Relaxed crystal structures

Cs3As5O9 (P31m), relaxed in r2SCAN+rVV10:
{"group": "P31m", "cell": {"a": 8.475, "c": 5.94}, "sites": [["Cs", "3c", 0.6284, 0, 0.614], ["As", "2b", "1/3", "2/3", 0.1479], ["As", "3c", 0.2547, 0, 0.1125], ["O", "3c", 0.311, 0, 0.3834], ["O", "6d", 0.4682, 0.186, -0.0115]]}

As2O3 (R3m), relaxed in r2SCAN+rVV10:
{"group": "R3m", "cell": {"a": 5.297, "c": 11.023}, "sites": [["As", "3a", 0, 0, 0.0795], ["As", "3a", 0, 0, 0.4127], ["O", "9b", 0.1667, 0.8333, -0.0067]]}

As2O3 (C2), relaxed in r2SCAN+rVV10:
{"group": "C2", "cell": {"a": 8.589, "b": 4.399, "c": 4.77, "beta": 97.36}, "sites": [["As", "4c", 0.1446, 0.175, 0.8298], ["O", "2a", 0, -0.0248, 0], ["O", "4c", 0.2232, 0.3639, 0.1554]]}

As2O3 (Fdd2), relaxed in r2SCAN+rVV10:
{"group": "Fdd2", "cell": {"a": 8.51, "b": 17.716, "c": 4.433}, "sites": [["As", "16b", 0.0933, 0.2042, 0], ["O", "8a", 0, 0, 0.9504], ["O", "16b", 0.0428, 0.2904, 0.8021]]}

As2O3 (P21), relaxed in r2SCAN+rVV10:
{"group": "P2_1", "cell": {"a": 8.562, "b": 4.424, "c": 4.907, "beta": 108.84}, "sites": [["As", "2a", 0.8953, 0.181, 0.7892], ["As", "2a", 0.5308, 0.1657, 0.7945], ["O", "2a", 0.7308, -0.0024, 0.8837], ["O", "2a", 0.9766, 0.3578, 0.1393], ["O", "2a", 0.57, 0.3345, 0.1455]]}

As2O3 (Fdd2), relaxed in r2SCAN+rVV10:
{"group": "Fdd2", "cell": {"a": 8.571, "b": 18.644, "c": 4.398}, "sites": [["As", "16b", 0.157, 0.9569, 0.2], ["O", "8a", 0, 0, 0.0006], ["O", "16b", 0.2136, 0.0399, 0.385]]}
